Relaxed structures: InPd4Sb3

Films of InPd4Sb3 were cut with (010) or (100) faces. Each has the bulk's composition, and bare surfaces. Indices refer to the conventional cell of the ordered crystal (Imm2). The in-plane lattice was held at the bulk's, and all atoms relaxed.

InPd4Sb3 (Imm2), relaxed in r2SCAN+rVV10:
{"group": "Imm2", "cell": {"a": 4.058, "b": 11.291, "c": 7.019}, "sites": [["In", "2a", 0, 0, 0.3465], ["Pd", "4d", 0, 0.1244, 0.0015], ["Pd", "4d", 0, 0.373, 0.0187], ["Sb", "2b", 0, 0.5, 0.3414], ["Sb", "4d", 0, 0.2608, 0.6772]]}

The (010) surface of InPd4Sb3 (Imm2), 11.2 Å film, relaxed in r2SCAN:
16
Lattice="4.0743 0 0 0 7.0479 0 0 0 23.9604" pbc="T T F"
Sb 0 4.859 6.435
Pd 2.037 3.721 7.726
Pd 0 7.029 7.857
Sb 0 2.416 8.921
In 2.037 5.942 9.23
Pd 2.037 3.347 10.54
Pd 0 0.249 10.635
Sb 0 4.735 11.704
Sb 2.037 1.211 12.256
Pd 2.037 3.773 13.325
Pd 0 6.871 13.421
In 0 2.418 14.73
Sb 2.037 5.94 15.039
Pd 2.037 3.505 16.103
Pd 0 0.197 16.234
Sb 2.037 1.335 17.525

The (010) surface of InPd4Sb3 (Imm2), 11.2 Å film, relaxed in r2SCAN+rVV10:
16
Lattice="4.0581 0 0 0 7.0181 0 0 0 23.9604" pbc="T T F"
Sb 0 4.833 6.422
Pd 2.029 3.727 7.748
Pd 0 6.98 7.875
Sb 0 2.403 8.903
In 2.029 5.924 9.269
Pd 2.029 3.297 10.542
Pd 0 0.282 10.649
Sb 0 4.717 11.675
Sb 2.029 1.208 12.285
Pd 2.029 3.791 13.312
Pd 0 6.806 13.418
In 0 2.415 14.691
Sb 2.029 5.912 15.057
Pd 2.029 3.471 16.086
Pd 0 0.218 16.212
Sb 2.029 1.324 17.539

The (100) surface of InPd4Sb3 (Imm2), 8.1 Å film, relaxed in r2SCAN:
32
Lattice="11.3497 0 0 0 7.0479 0 0 0 19.0933" pbc="T T F"
Sb 2.448 1.353 6.366
Sb 8.902 1.353 6.366
Sb 0 6.068 6.391
Pd 1.391 3.747 6.711
Pd 9.959 3.747 6.711
Pd 4.219 3.3 6.776
Pd 7.131 3.3 6.776
In 5.675 5.59 6.77
Pd 4.197 0.183 8.348
Pd 7.152 0.183 8.348
Pd 1.409 0.091 8.494
Pd 9.94 0.091 8.494
Sb 2.893 4.8 8.547
Sb 8.457 4.8 8.547
In 0 2.509 8.647
Sb 5.675 2.34 8.686
Sb 0 5.864 10.408
In 5.675 6.033 10.446
Sb 2.782 1.277 10.546
Sb 8.568 1.277 10.546
Pd 4.266 3.615 10.599
Pd 7.084 3.615 10.599
Pd 1.478 3.707 10.745
Pd 9.872 3.707 10.745
In 0 2.066 12.324
Pd 1.456 6.824 12.317
Pd 9.894 6.824 12.317
Pd 4.284 0.223 12.383
Pd 7.066 0.223 12.383
Sb 5.675 2.544 12.702
Sb 3.227 4.876 12.727
Sb 8.123 4.876 12.727

The (100) surface of InPd4Sb3 (Imm2), 8.1 Å film, relaxed in PBEsol:
32
Lattice="11.1731 0 0 0 7.0227 0 0 0 19.0933" pbc="T T F"
Sb 2.411 1.331 6.361
Sb 8.762 1.331 6.361
Sb 0 6.019 6.416
Pd 1.37 3.71 6.713
Pd 9.804 3.71 6.713
Pd 4.151 3.28 6.787
Pd 7.023 3.28 6.787
In 5.587 5.558 6.772
Pd 4.13 0.203 8.315
Pd 7.043 0.203 8.315
Pd 1.387 0.109 8.499
Pd 9.786 0.109 8.499
Sb 2.829 4.795 8.558
Sb 8.345 4.795 8.558
Sb 5.587 2.345 8.705
In 0 2.52 8.69
Sb 0 5.857 10.388
In 5.587 6.031 10.403
Sb 2.758 1.283 10.536
Sb 8.415 1.283 10.536
Pd 4.199 3.621 10.594
Pd 6.974 3.621 10.594
Pd 1.457 3.714 10.779
Pd 9.717 3.714 10.779
In 0 2.047 12.321
Pd 1.436 6.792 12.306
Pd 9.737 6.792 12.306
Pd 4.217 0.199 12.38
Pd 6.956 0.199 12.38
Sb 5.587 2.507 12.677
Sb 3.175 4.843 12.732
Sb 7.998 4.843 12.732

The (100) surface of InPd4Sb3 (Imm2), 8.1 Å film, relaxed in r2SCAN+rVV10:
32
Lattice="11.2926 0 0 0 7.0181 0 0 0 19.0933" pbc="T T F"
Sb 2.436 1.336 6.362
Sb 8.857 1.336 6.362
Sb 0 6.043 6.392
Pd 1.385 3.726 6.716
Pd 9.908 3.726 6.716
Pd 4.198 3.285 6.778
Pd 7.095 3.285 6.778
In 5.646 5.572 6.765
Pd 4.174 0.186 8.348
Pd 7.118 0.186 8.348
Pd 1.401 0.093 8.498
Pd 9.892 0.093 8.498
Sb 2.877 4.78 8.553
Sb 8.415 4.78 8.553
Sb 5.646 2.337 8.69
In 0 2.505 8.661
Sb 0 5.846 10.404
In 5.646 6.014 10.433
Sb 2.769 1.271 10.541
Sb 8.524 1.271 10.541
Pd 4.246 3.602 10.596
Pd 7.047 3.602 10.596
Pd 1.472 3.695 10.746
Pd 9.82 3.695 10.746
In 0 2.062 12.329
Pd 1.448 6.794 12.316
Pd 9.844 6.794 12.316
Pd 4.262 0.217 12.378
Pd 7.031 0.217 12.378
Sb 5.646 2.534 12.701
Sb 3.211 4.845 12.731
Sb 8.082 4.845 12.731
